Relaxed structures from a DFT study of N on O's site in amorphous In-Zn oxide (In:Zn = 1:3)

They can include metastable forms and reference structures, such as a clean host or a free molecule. Learned potentials proposed many of the starting structures, and made any amorphous part.

A periodic cell (In18NO80Zn54, charge +1), relaxed in r2SCAN:
153
Lattice="12.3486 0 0 0 12.3486 0 0 0 12.3486" pbc="T T T"
O 3.249 5.382 0.097
O 5.967 6.923 0.148
O 7.352 10.926 0.109
In 12.343 11.652 0.189
In 5.306 2.131 0.273
In 7.069 8.762 0.284
O 11.069 10.052 0.263
In 11.673 2.394 0.447
O 3.254 2.669 0.412
O 0.857 7.549 0.53
O 4.417 0.08 0.586
O 9.01 8.056 0.94
O 0.93 1.037 0.981
O 7.975 2.321 1.164
Zn 4.482 6.359 1.244
Zn 12.012 6.04 1.369
Zn 2.737 4.282 1.544
O 7.955 5.196 1.54
O 3.417 8.061 1.588
Zn 9.519 3.993 1.674
O 0.691 4.123 1.7
Zn 10.004 9.589 1.757
N 6.638 2.477 1.888
Zn 9.298 1.032 2.032
O 9.088 11.433 2.042
Zn 7.134 11.177 2.078
Zn 1.533 8.189 2.218
O 10.627 2.441 2.291
Zn 8.931 6.707 2.313
O 6.722 9.155 2.428
Zn 4.055 11.983 2.407
Zn 6.577 4.306 2.612
In 1.515 2.191 2.701
O 10.4 5.351 2.863
In 4.8 8.619 3.032
O 5.113 5.761 3.102
O 0.252 6.867 3.184
O 5.932 12.098 3.222
O 3.236 3.503 3.261
O 0.889 9.61 3.316
O 2.731 0.68 3.439
O 11.717 12.291 3.385
Zn 6.889 1.429 3.537
O 3.844 10.399 3.509
O 10.012 9.375 3.642
Zn 1.04 11.564 3.859
O 8.726 1.042 4.015
Zn 11.174 1.699 4.046
In 12.302 4.921 3.995
Zn 8.07 8.999 4.001
Zn 10.021 11.462 3.962
O 8.271 7.06 4.151
Zn 3.917 2.027 4.42
O 0.439 2.877 4.359
O 7.467 4.503 4.447
Zn 6.483 6.295 4.426
In 11.747 8.395 4.438
Zn 3.658 5.046 4.481
Zn 9.288 5.206 4.629
Zn 2.468 9.406 4.74
Zn 5.265 11.059 4.736
O 3.977 8.041 4.856
O 5.787 2.046 5.069
O 1.787 5.173 5.225
O 6.754 9.824 5.253
O 1.8 11.134 5.579
O 10.879 4.841 5.707
O 1 8.499 5.848
Zn 8.828 1.388 5.914
O 10.838 1.546 5.934
O 9.692 11.234 5.863
Zn 1.545 3.278 5.971
O 10.384 7.83 6.052
Zn 5.347 8.657 6.129
O 3.039 2.048 6.194
In 6.681 3.671 6.182
O 4.651 4.533 6.161
O 6.402 6.962 6.244
Zn 1.615 6.766 6.349
Zn 5.705 0.757 6.511
Zn 7.852 10.873 6.544
O 4.609 11.537 6.521
Zn 2.771 0.121 6.572
Zn 8.276 7.595 6.569
O 8.65 3.151 6.9
Zn 10.212 9.557 6.869
Zn 0.941 10.211 7.026
O 7.567 0.384 7.075
Zn 10.958 12.329 7.079
In 11.016 3.177 7.211
Zn 10.697 6.217 7.271
Zn 3.976 3.131 7.558
In 5.014 6.119 7.596
O 8.384 9.317 7.646
O 0.822 3.319 7.806
O 0.202 6.446 7.834
O 2.944 6.448 7.814
O 11.53 10.62 7.777
O 8.767 6.299 7.923
O 4.76 8.754 7.947
O 5.249 1.686 8.166
O 6.446 4.341 8.195
O 1.702 12.33 8.171
Zn 5.04 10.613 8.292
Zn 1.576 5.104 8.516
O 11.045 1.363 8.579
O 1.562 9.339 8.694
In 8.494 4.276 8.792
O 10.595 4.467 8.812
Zn 3.108 8.173 8.775
Zn 0.122 8.004 8.85
In 7.085 0.92 9.117
In 0.694 1.494 9.23
O 3.61 3.96 9.307
Zn 7.602 6.958 9.384
O 6.62 11.192 9.358
Zn 8.166 9.979 9.49
Zn 4.102 1.01 9.556
O 5.681 6.451 9.579
Zn 11.119 10.567 9.715
O 3.98 11.364 9.784
O 8.507 2.239 9.892
Zn 5.428 4.401 9.933
In 1.94 11.033 9.887
O 11.235 8.658 10.083
Zn 10.083 0.961 10.215
O 9.397 11.398 10.156
O 1.167 5.303 10.444
O 0.079 11.898 10.423
O 2.49 1.454 10.462
O 8.397 5.533 10.638
In 11.415 4.703 10.698
O 8.004 8.402 10.66
O 5.768 1.085 10.831
O 3.052 8.03 10.758
O 0.248 2.871 10.936
Zn 4.958 7.641 10.887
In 2.388 3.591 11.033
In 5.555 11.367 11.326
Zn 9.388 7.165 11.446
O 6.281 3.762 11.527
Zn 8.23 3.039 11.647
Zn 1.999 6.647 11.588
Zn 11.815 8.346 11.864
O 5.125 9.409 11.876
O 11.05 6.344 11.987
O 10.103 3.65 12.094
Zn 7.126 5.433 12.143
O 2.01 10.872 12.1
O 10.506 0.643 12.198
Zn 9.242 11.399 12.153
Zn 2.643 0.661 12.306
Zn 3.182 9.321 12.337

A periodic cell (In18NO80Zn54, charge +1), relaxed in HSE06:
153
Lattice="12.3486 0 0 0 12.3486 0 0 0 12.3486" pbc="T T T"
O 3.278 5.388 0.122
O 7.358 10.922 0.101
In 0.003 11.652 0.145
O 5.976 6.935 0.161
In 5.312 2.129 0.265
In 7.075 8.768 0.278
O 11.101 10.053 0.289
In 11.675 2.376 0.433
O 3.273 2.67 0.376
O 0.858 7.514 0.538
O 4.418 0.086 0.58
O 9.006 8.056 0.943
O 0.923 1.023 0.982
O 7.962 2.308 1.159
Zn 4.49 6.377 1.272
Zn 12.044 5.993 1.362
Zn 2.732 4.255 1.522
O 7.964 5.175 1.531
O 0.691 4.079 1.637
O 3.422 8.086 1.591
Zn 9.541 3.986 1.662
Zn 10 9.593 1.758
N 6.653 2.47 1.86
O 9.091 11.438 2.043
Zn 9.291 1.04 2.05
Zn 7.137 11.181 2.069
Zn 1.525 8.178 2.214
O 10.639 2.427 2.273
Zn 8.924 6.689 2.305
O 6.715 9.165 2.417
Zn 4.06 12.024 2.412
Zn 6.589 4.295 2.617
In 1.476 2.198 2.701
O 10.399 5.331 2.88
In 4.791 8.685 3.01
O 5.113 5.734 3.106
O 0.238 6.851 3.197
O 5.938 12.11 3.216
O 3.2 3.499 3.255
O 0.895 9.595 3.325
O 2.704 0.701 3.425
O 11.729 12.305 3.436
Zn 6.878 1.445 3.539
O 3.838 10.437 3.506
O 10.024 9.373 3.645
Zn 1.058 11.56 3.854
O 8.722 1.074 4.016
In 12.275 4.943 4.043
Zn 8.07 8.989 3.992
Zn 10.042 11.454 3.963
Zn 11.157 1.71 4.058
O 8.258 7.057 4.135
O 0.415 2.908 4.345
Zn 3.892 2.042 4.421
Zn 6.475 6.291 4.431
In 11.754 8.392 4.435
O 7.46 4.501 4.458
Zn 3.648 5.032 4.477
Zn 9.278 5.213 4.63
Zn 2.469 9.407 4.743
Zn 5.273 11.068 4.729
O 4.004 8.075 4.822
O 5.773 2.063 5.071
O 1.775 5.175 5.232
O 6.758 9.829 5.246
O 1.803 11.127 5.585
O 10.865 4.845 5.728
O 0.996 8.488 5.842
Zn 8.824 1.396 5.921
O 9.685 11.256 5.863
O 10.827 1.571 5.952
Zn 1.526 3.275 5.967
O 10.388 7.841 6.044
Zn 5.353 8.656 6.125
O 3.026 2.054 6.193
In 6.676 3.679 6.183
O 4.652 4.537 6.164
O 6.394 6.957 6.254
Zn 1.608 6.761 6.369
Zn 5.701 0.782 6.522
Zn 7.85 10.886 6.536
O 4.622 11.555 6.514
Zn 2.773 0.118 6.57
Zn 8.26 7.604 6.61
O 8.631 3.163 6.907
Zn 10.199 9.571 6.854
Zn 0.942 10.191 7.019
O 7.558 0.395 7.083
Zn 10.964 12.334 7.074
In 11.008 3.18 7.233
Zn 10.698 6.234 7.267
Zn 3.977 3.132 7.554
In 5.014 6.112 7.596
O 8.381 9.333 7.645
O 0.806 3.319 7.804
O 2.954 6.446 7.817
O 11.535 10.614 7.759
O 8.771 6.3 7.94
O 0.198 6.448 7.855
O 4.766 8.771 7.939
O 1.719 0.001 8.178
O 5.243 1.694 8.181
O 6.446 4.348 8.189
Zn 5.04 10.626 8.292
Zn 1.57 5.105 8.53
O 11.057 1.359 8.578
O 1.586 9.348 8.692
In 8.489 4.28 8.787
O 10.582 4.448 8.835
Zn 3.13 8.175 8.777
Zn 0.152 8.014 8.866
In 7.069 0.926 9.116
In 0.693 1.493 9.225
O 3.6 3.947 9.312
Zn 7.59 6.942 9.405
O 6.621 11.207 9.364
Zn 8.16 9.98 9.497
Zn 4.101 1.004 9.572
O 5.667 6.449 9.572
Zn 11.129 10.554 9.7
O 3.984 11.363 9.793
O 8.494 2.224 9.884
Zn 5.421 4.397 9.927
In 1.948 11.045 9.869
O 11.266 8.656 10.099
Zn 10.075 0.948 10.198
O 9.412 11.379 10.158
O 0.09 11.889 10.399
O 2.478 1.451 10.458
O 1.173 5.279 10.462
O 8.382 5.517 10.643
In 11.421 4.687 10.703
O 8.002 8.394 10.665
O 5.77 1.078 10.837
O 3.06 8.015 10.759
O 0.244 2.859 10.927
Zn 4.964 7.631 10.905
In 2.38 3.572 11.023
In 5.562 11.37 11.327
O 6.28 3.754 11.52
Zn 9.38 7.139 11.458
Zn 8.233 3.034 11.64
Zn 2.024 6.626 11.604
Zn 11.816 8.336 11.885
O 5.139 9.419 11.871
O 11.051 6.322 11.984
O 10.114 3.633 12.086
Zn 7.104 5.424 12.15
O 2.008 10.872 12.072
O 10.528 0.632 12.176
Zn 9.253 11.402 12.152
Zn 2.642 0.663 12.304
Zn 3.191 9.325 12.312

A periodic cell (In18NO80Zn54, net moment 1 μB), relaxed in r2SCAN:
153
Lattice="12.3486 0 0 0 12.3486 0 0 0 12.3486" pbc="T T T"
O 7.313 10.861 0.107
In 12.31 11.567 0.141
O 3.459 5.164 0.18
O 6.041 6.835 0.176
In 5.802 1.785 0.272
In 7.095 8.701 0.324
In 11.615 2.273 0.422
O 4.528 0.013 0.533
O 7.903 1.363 0.519
O 1.015 7.41 0.462
O 11.411 9.809 0.532
O 3.06 2.496 0.595
O 0.872 0.923 0.949
O 8.982 7.931 1.049
Zn 12.319 5.87 1.2
Zn 4.461 6.459 1.225
O 0.415 3.98 1.36
Zn 4.08 3.883 1.532
O 8.016 5.086 1.587
O 3.418 8.104 1.585
Zn 9.92 9.607 1.646
Zn 9.68 4.023 1.743
N 5.726 2.911 2.094
Zn 1.472 8.238 2.123
Zn 7.07 11.206 2.068
Zn 9.035 1.061 2.166
O 10.51 2.309 2.25
O 9.035 11.406 2.189
In 1.667 2.489 2.358
O 6.652 9.217 2.415
Zn 4.028 12.047 2.373
Zn 8.957 6.633 2.571
Zn 6.595 4.509 2.722
O 0.145 6.802 3.066
In 4.764 8.604 3.09
O 5.033 6.038 3.187
O 5.9 12.24 3.164
O 2.664 0.794 3.304
O 3.282 3.634 3.32
O 10.179 5.153 3.268
O 0.953 9.585 3.329
Zn 6.558 1.722 3.442
O 11.776 12.24 3.417
O 3.839 10.452 3.471
O 10.036 9.286 3.573
Zn 1.193 11.664 3.75
O 8.374 1.59 3.92
Zn 11.358 1.693 3.935
Zn 8.04 9.127 3.934
Zn 10.209 11.277 3.883
In 12.191 4.983 4.088
O 0.522 2.965 4.17
O 8.142 7.239 4.263
Zn 3.761 2.063 4.437
In 11.774 8.368 4.384
O 7.3 4.592 4.546
Zn 3.602 5.18 4.531
Zn 6.425 6.408 4.539
Zn 5.258 11.123 4.667
Zn 2.45 9.434 4.762
O 3.959 8.142 4.949
Zn 9.218 4.541 4.957
O 5.614 2.067 5.133
O 6.713 9.908 5.232
O 1.725 5.244 5.257
O 1.765 11.162 5.554
O 9.675 11.232 5.747
Zn 8.789 1.455 5.767
O 10.794 1.582 5.809
Zn 1.52 3.322 5.895
O 10.978 4.758 5.875
O 0.976 8.491 5.861
O 10.466 7.794 6.035
O 2.952 2.049 6.226
In 6.512 3.651 6.23
Zn 5.39 8.705 6.18
O 4.54 4.573 6.257
O 6.373 6.99 6.368
Zn 8.352 7.516 6.411
Zn 5.686 0.722 6.498
Zn 1.572 6.782 6.459
Zn 7.868 10.877 6.522
O 4.577 11.515 6.485
Zn 2.761 0.114 6.561
O 8.64 3.317 6.661
Zn 10.214 9.53 6.806
Zn 10.942 12.316 6.918
O 7.592 0.421 6.985
Zn 0.915 10.217 7.011
In 11.114 3.109 7.247
Zn 10.725 6.205 7.302
Zn 3.876 3.101 7.629
O 8.403 9.289 7.578
In 4.986 6.141 7.677
O 11.486 10.63 7.73
O 0.89 3.297 7.803
O 8.795 6.291 7.886
O 2.91 6.411 7.901
O 0.198 6.421 7.956
O 4.746 8.697 7.999
O 5.235 1.661 8.141
O 6.462 4.257 8.246
Zn 5.005 10.58 8.23
O 1.73 12.293 8.17
O 11.124 1.293 8.452
Zn 1.596 5.048 8.609
In 8.512 4.272 8.745
O 1.548 9.319 8.681
O 10.602 4.381 8.841
Zn 3.082 8.154 8.818
Zn 0.084 8.022 8.893
In 7.133 0.841 9.046
In 0.746 1.455 9.226
O 6.623 11.109 9.245
O 3.615 3.863 9.433
Zn 7.666 6.941 9.379
Zn 8.186 9.915 9.451
Zn 4.113 0.991 9.562
O 5.749 6.358 9.618
O 8.568 2.206 9.731
Zn 11.036 10.584 9.684
O 3.983 11.314 9.742
In 1.945 10.999 9.879
Zn 5.455 4.279 9.994
Zn 10.157 0.924 10.075
O 11.225 8.7 10.13
O 9.294 11.454 10.082
O 0.076 11.819 10.373
O 2.511 1.387 10.506
O 1.21 5.186 10.543
O 8.448 5.528 10.63
O 5.806 0.957 10.712
In 11.415 4.637 10.729
O 8.04 8.379 10.679
O 3.112 7.922 10.775
O 0.176 2.764 10.864
Zn 5.041 7.572 10.88
In 2.345 3.477 11.212
In 5.563 11.237 11.225
O 6.422 3.618 11.549
Zn 9.397 7.119 11.532
Zn 8.367 2.837 11.599
Zn 2.213 6.457 11.62
O 5.16 9.309 11.839
Zn 11.908 8.239 11.857
O 10.561 0.552 12.03
O 11.096 6.311 11.977
O 10.067 3.625 12.139
O 2.071 10.84 12.063
Zn 8.848 11.96 12.1
Zn 7.21 5.328 12.152
Zn 2.67 0.551 12.343
Zn 3.207 9.276 12.301

A periodic cell (In18NO80Zn54, net moment 1 μB), relaxed in HSE06:
153
Lattice="12.3486 0 0 0 12.3486 0 0 0 12.3486" pbc="T T T"
O 7.313 10.857 0.094
In 12.312 11.568 0.108
O 3.482 5.182 0.185
O 6.047 6.847 0.182
In 5.825 1.767 0.268
In 7.101 8.706 0.311
In 11.616 2.263 0.418
O 4.527 0.032 0.526
O 7.908 1.352 0.515
O 1.01 7.394 0.47
O 11.424 9.822 0.54
O 3.018 2.511 0.593
O 0.856 0.905 0.952
O 8.971 7.93 1.053
Zn 12.313 5.858 1.201
Zn 4.469 6.474 1.248
O 0.406 3.967 1.352
Zn 4.066 3.875 1.515
O 8.007 5.066 1.594
O 3.422 8.123 1.583
Zn 9.678 4.004 1.75
Zn 9.932 9.597 1.652
N 5.737 2.899 2.078
Zn 1.471 8.22 2.127
Zn 7.077 11.21 2.052
Zn 9.052 1.049 2.165
O 10.523 2.294 2.239
O 9.037 11.397 2.197
In 1.656 2.496 2.354
O 6.648 9.224 2.398
Zn 4.039 12.09 2.374
Zn 8.933 6.611 2.579
Zn 6.569 4.526 2.74
O 0.126 6.784 3.081
In 4.758 8.677 3.055
O 5.04 5.997 3.181
O 5.911 12.247 3.156
O 2.655 0.811 3.296
O 3.278 3.623 3.305
O 10.173 5.134 3.278
O 0.955 9.563 3.337
Zn 6.586 1.712 3.464
O 3.831 10.491 3.462
O 11.782 12.242 3.485
O 10.049 9.281 3.579
Zn 1.203 11.663 3.762
O 8.406 1.612 3.921
Zn 11.355 1.7 3.947
Zn 8.036 9.125 3.923
Zn 10.213 11.267 3.89
In 12.176 4.978 4.102
O 0.515 2.978 4.16
O 8.124 7.248 4.265
Zn 3.756 2.074 4.436
In 11.78 8.358 4.383
Zn 3.595 5.157 4.521
O 7.29 4.602 4.557
Zn 6.409 6.416 4.55
Zn 5.259 11.133 4.662
Zn 2.45 9.427 4.758
O 3.993 8.168 4.899
Zn 9.214 4.514 4.961
O 5.615 2.088 5.134
O 6.714 9.918 5.223
O 1.719 5.241 5.251
O 1.777 11.149 5.564
Zn 8.791 1.462 5.777
O 10.793 1.607 5.831
O 9.668 11.25 5.755
Zn 1.513 3.32 5.89
O 10.981 4.749 5.886
O 0.981 8.472 5.852
O 10.474 7.807 6.03
O 2.949 2.054 6.221
In 6.51 3.668 6.229
Zn 5.392 8.706 6.172
O 4.542 4.576 6.264
O 6.357 6.987 6.382
Zn 8.341 7.521 6.427
Zn 5.681 0.753 6.508
Zn 1.562 6.763 6.467
Zn 7.863 10.889 6.517
O 4.591 11.537 6.479
Zn 2.761 0.114 6.564
O 8.622 3.327 6.659
Zn 10.2 9.545 6.795
Zn 10.955 12.323 6.914
O 7.582 0.432 6.993
Zn 0.917 10.184 6.998
In 11.126 3.114 7.266
Zn 10.726 6.216 7.282
Zn 3.877 3.102 7.629
O 8.398 9.297 7.572
In 4.978 6.133 7.679
O 11.499 10.625 7.711
O 0.888 3.299 7.803
O 8.799 6.287 7.889
O 2.914 6.413 7.902
O 0.192 6.422 7.965
O 4.74 8.723 7.982
O 5.227 1.667 8.158
O 6.47 4.253 8.244
Zn 5.002 10.6 8.231
O 1.759 12.326 8.19
O 11.142 1.295 8.455
Zn 1.589 5.052 8.623
In 8.512 4.272 8.735
O 1.568 9.329 8.681
Zn 3.099 8.157 8.819
O 10.59 4.355 8.863
Zn 0.112 8.026 8.901
In 7.114 0.851 9.041
In 0.748 1.46 9.233
O 6.625 11.124 9.249
O 3.609 3.856 9.442
Zn 7.658 6.923 9.389
Zn 8.18 9.916 9.451
Zn 4.108 0.987 9.579
O 5.736 6.356 9.606
O 8.556 2.193 9.72
Zn 11.054 10.577 9.668
O 3.985 11.316 9.753
In 1.95 11.011 9.864
Zn 5.456 4.272 9.99
Zn 10.152 0.917 10.059
O 11.256 8.704 10.134
O 9.313 11.437 10.079
O 0.087 11.82 10.358
O 2.503 1.4 10.51
O 1.206 5.173 10.556
O 8.429 5.513 10.634
O 5.813 0.948 10.716
In 11.412 4.621 10.739
O 8.036 8.371 10.676
O 3.119 7.907 10.774
O 0.173 2.762 10.865
Zn 5.043 7.557 10.895
In 2.335 3.473 11.207
In 5.566 11.238 11.221
Zn 9.381 7.091 11.544
Zn 8.371 2.829 11.588
O 6.415 3.602 11.555
Zn 2.218 6.447 11.633
O 5.168 9.316 11.832
Zn 11.903 8.239 11.872
O 10.57 0.549 12.018
O 11.094 6.3 11.968
O 2.068 10.838 12.037
O 10.071 3.613 12.138
Zn 8.85 11.958 12.076
Zn 7.191 5.314 12.165
Zn 2.658 0.56 12.34
Zn 3.212 9.277 12.274

A periodic cell (In18NO80Zn54, charge -1), relaxed in r2SCAN:
153
Lattice="12.3486 0 0 0 12.3486 0 0 0 12.3486" pbc="T T T"
Zn 2.681 0.582 0.039
O 7.323 10.837 0.124
In 12.33 11.544 0.129
O 3.457 5.136 0.195
O 6.024 6.812 0.184
In 5.883 1.809 0.306
In 7.071 8.681 0.343
O 7.985 1.339 0.448
In 11.631 2.239 0.402
O 4.53 0.016 0.546
O 1.003 7.414 0.461
O 11.409 9.8 0.535
O 2.965 2.519 0.64
O 0.86 0.892 0.98
O 8.98 7.948 1.046
Zn 12.319 5.888 1.206
Zn 4.452 6.408 1.262
O 0.338 3.995 1.395
O 8.141 5.11 1.513
Zn 4.106 3.814 1.611
O 3.396 8.103 1.563
Zn 9.908 9.624 1.643
Zn 9.828 4.066 1.692
N 5.687 2.812 2.117
Zn 1.466 8.265 2.118
Zn 7.071 11.153 2.086
Zn 9.008 1.079 2.152
O 10.512 2.298 2.231
O 9.03 11.412 2.194
In 1.63 2.521 2.388
O 6.605 9.173 2.435
Zn 4.034 12.059 2.39
Zn 6.935 4.123 2.58
Zn 8.98 6.637 2.558
O 0.146 6.826 3.073
In 4.692 8.55 3.139
O 5.899 12.144 3.203
O 2.666 0.822 3.313
O 10.206 5.159 3.276
O 4.864 6.256 3.253
O 0.926 9.607 3.326
O 3.162 3.718 3.366
Zn 6.495 1.625 3.458
O 3.799 10.442 3.462
O 11.754 12.248 3.461
O 10.007 9.284 3.571
Zn 1.193 11.714 3.738
O 8.351 1.58 3.912
Zn 11.323 1.705 3.94
Zn 8.006 9.095 3.929
Zn 10.181 11.28 3.889
In 12.201 5.007 4.107
O 0.481 2.975 4.204
O 8.146 7.206 4.242
Zn 3.793 2.157 4.395
O 7.327 4.554 4.449
Zn 6.432 6.327 4.401
In 11.755 8.389 4.382
Zn 3.553 5.269 4.527
Zn 5.214 11.059 4.693
Zn 2.404 9.487 4.778
Zn 9.234 4.547 4.955
O 3.882 8.223 5.051
O 5.61 2.057 5.171
O 1.689 5.285 5.298
O 6.713 9.881 5.252
O 1.733 11.213 5.556
Zn 8.758 1.471 5.763
O 10.761 1.593 5.819
O 9.666 11.219 5.757
Zn 1.541 3.345 5.889
O 10.978 4.771 5.891
O 0.924 8.532 5.883
O 10.442 7.79 6.029
O 2.966 2.068 6.208
In 6.505 3.683 6.171
O 4.524 4.579 6.233
Zn 5.4 8.669 6.192
O 6.359 6.93 6.276
Zn 8.326 7.491 6.378
Zn 2.765 0.148 6.547
Zn 5.674 0.712 6.52
Zn 1.569 6.838 6.476
Zn 7.86 10.868 6.529
O 4.567 11.503 6.506
O 8.62 3.342 6.63
Zn 10.202 9.518 6.82
Zn 10.922 12.32 6.913
O 7.589 0.415 6.992
Zn 0.912 10.264 7.028
In 11.139 3.113 7.247
Zn 10.727 6.218 7.309
Zn 3.896 3.098 7.619
O 8.39 9.273 7.585
In 4.999 6.134 7.654
O 11.473 10.634 7.733
O 0.906 3.305 7.808
O 8.784 6.294 7.871
O 2.921 6.427 7.896
O 0.199 6.434 7.974
O 4.807 8.678 8.034
O 5.234 1.652 8.167
O 6.454 4.263 8.203
Zn 5.019 10.573 8.244
O 1.752 12.299 8.172
O 11.151 1.294 8.451
Zn 1.62 5.059 8.61
In 8.505 4.276 8.719
O 1.581 9.334 8.671
O 10.601 4.385 8.831
Zn 3.115 8.162 8.821
Zn 0.116 8.045 8.894
In 7.135 0.839 9.057
In 0.772 1.461 9.232
O 6.63 11.112 9.263
O 3.618 3.869 9.423
Zn 7.668 6.948 9.372
Zn 8.18 9.907 9.459
Zn 4.133 0.997 9.601
O 5.752 6.351 9.606
O 8.59 2.206 9.688
Zn 11.042 10.593 9.685
O 4.004 11.316 9.755
In 1.972 11.006 9.887
Zn 5.466 4.275 9.968
Zn 10.167 0.92 10.063
O 11.24 8.712 10.121
O 9.297 11.449 10.073
O 0.099 11.812 10.361
O 2.528 1.391 10.53
O 1.223 5.199 10.544
O 8.459 5.533 10.608
O 5.831 0.961 10.745
In 11.439 4.642 10.713
O 8.032 8.373 10.686
O 3.112 7.915 10.774
O 0.205 2.769 10.863
Zn 5.039 7.55 10.883
In 2.37 3.495 11.229
In 5.568 11.246 11.259
O 6.477 3.622 11.483
Zn 9.382 7.107 11.541
Zn 8.4 2.851 11.558
Zn 2.232 6.455 11.653
O 5.165 9.3 11.823
Zn 11.896 8.233 11.852
O 10.594 0.524 12.002
O 11.089 6.311 11.973
O 10.11 3.608 12.095
Zn 7.204 5.324 12.132
O 2.079 10.831 12.064
Zn 8.857 11.95 12.088
Zn 3.219 9.273 12.306

A periodic cell (In18NO80Zn54, charge -1), relaxed in HSE06:
153
Lattice="12.3486 0 0 0 12.3486 0 0 0 12.3486" pbc="T T T"
Zn 2.671 0.592 0.04
O 7.324 10.834 0.118
In 12.333 11.543 0.095
O 3.469 5.137 0.205
O 6.031 6.821 0.182
In 5.904 1.804 0.306
In 7.074 8.685 0.335
O 7.991 1.33 0.443
In 11.631 2.225 0.398
O 4.526 0.029 0.54
O 0.998 7.398 0.469
O 11.417 9.813 0.54
O 2.92 2.533 0.644
O 0.843 0.872 0.982
O 8.969 7.945 1.049
Zn 12.313 5.878 1.208
Zn 4.455 6.423 1.262
O 0.319 3.982 1.395
O 8.144 5.09 1.511
Zn 4.096 3.792 1.608
O 3.396 8.117 1.558
Zn 9.917 9.616 1.649
Zn 9.835 4.045 1.695
N 5.689 2.802 2.1
Zn 1.466 8.253 2.118
Zn 7.071 11.149 2.078
Zn 9.013 1.069 2.155
O 10.522 2.276 2.223
O 9.028 11.403 2.208
In 1.616 2.527 2.388
O 6.598 9.171 2.423
Zn 4.045 12.08 2.393
Zn 6.929 4.118 2.588
Zn 8.961 6.615 2.564
O 0.123 6.809 3.086
In 4.689 8.567 3.121
O 4.864 6.27 3.248
O 5.905 12.144 3.203
O 2.658 0.834 3.302
O 10.199 5.135 3.287
O 0.926 9.588 3.334
O 3.152 3.717 3.361
O 3.801 10.45 3.446
Zn 6.489 1.622 3.466
O 11.761 12.25 3.536
O 10.021 9.279 3.576
Zn 1.202 11.715 3.753
O 8.35 1.616 3.903
Zn 8.002 9.09 3.919
Zn 10.186 11.268 3.894
Zn 11.321 1.712 3.953
In 12.185 5.003 4.12
O 0.476 2.987 4.197
O 8.138 7.21 4.247
Zn 3.783 2.163 4.394
O 7.307 4.565 4.449
Zn 6.422 6.337 4.416
In 11.761 8.379 4.38
Zn 3.546 5.268 4.512
Zn 5.212 11.05 4.686
Zn 2.408 9.483 4.77
Zn 9.226 4.521 4.958
O 3.906 8.246 5.027
O 5.605 2.075 5.174
O 6.716 9.884 5.248
O 1.682 5.286 5.288
O 1.749 11.201 5.569
Zn 8.748 1.484 5.76
O 10.747 1.623 5.838
O 9.657 11.238 5.764
Zn 1.54 3.348 5.883
O 10.981 4.761 5.902
O 0.928 8.514 5.872
O 10.452 7.806 6.025
O 2.962 2.072 6.205
In 6.496 3.699 6.163
O 4.525 4.585 6.236
Zn 5.403 8.67 6.196
O 6.35 6.928 6.293
Zn 8.321 7.498 6.393
Zn 5.669 0.737 6.527
Zn 1.56 6.822 6.484
Zn 7.855 10.881 6.523
O 4.583 11.518 6.501
Zn 2.769 0.145 6.556
O 8.593 3.359 6.617
Zn 10.189 9.536 6.81
Zn 10.93 12.33 6.905
O 7.579 0.428 6.998
Zn 0.913 10.225 7.01
In 11.158 3.118 7.264
Zn 10.731 6.229 7.288
Zn 3.897 3.098 7.619
O 8.387 9.283 7.583
In 4.994 6.126 7.654
O 11.488 10.635 7.712
O 0.907 3.309 7.806
O 8.793 6.29 7.872
O 2.928 6.43 7.896
O 0.197 6.434 7.983
O 4.809 8.703 8.033
O 5.223 1.655 8.183
O 6.46 4.258 8.197
O 1.795 12.34 8.202
Zn 5.018 10.594 8.251
O 11.174 1.295 8.45
Zn 1.619 5.064 8.625
In 8.506 4.278 8.702
O 1.601 9.343 8.67
Zn 3.133 8.164 8.823
O 10.59 4.356 8.85
Zn 0.144 8.047 8.903
In 7.111 0.854 9.053
In 0.777 1.468 9.243
O 6.633 11.134 9.272
O 3.612 3.868 9.431
Zn 7.666 6.935 9.378
Zn 8.174 9.912 9.461
Zn 4.126 0.991 9.62
O 5.745 6.351 9.589
O 8.579 2.193 9.673
Zn 11.062 10.587 9.666
O 4.007 11.318 9.773
In 1.978 11.015 9.874
Zn 10.162 0.912 10.043
Zn 5.47 4.271 9.96
O 11.273 8.716 10.126
O 9.318 11.432 10.072
O 0.111 11.815 10.345
O 2.524 1.411 10.54
O 1.218 5.187 10.557
O 8.448 5.522 10.605
In 11.435 4.627 10.721
O 8.028 8.367 10.684
O 5.835 0.96 10.754
O 3.123 7.898 10.774
O 0.202 2.768 10.866
Zn 5.05 7.547 10.886
In 2.364 3.497 11.23
In 5.571 11.254 11.264
Zn 8.404 2.842 11.544
O 6.478 3.613 11.48
Zn 9.368 7.085 11.552
Zn 2.236 6.447 11.663
O 5.177 9.309 11.813
Zn 11.89 8.233 11.867
O 10.603 0.522 11.987
O 11.086 6.3 11.963
O 2.073 10.825 12.037
O 10.116 3.594 12.093
Zn 7.194 5.313 12.137
Zn 8.858 11.95 12.067
Zn 3.229 9.273 12.284
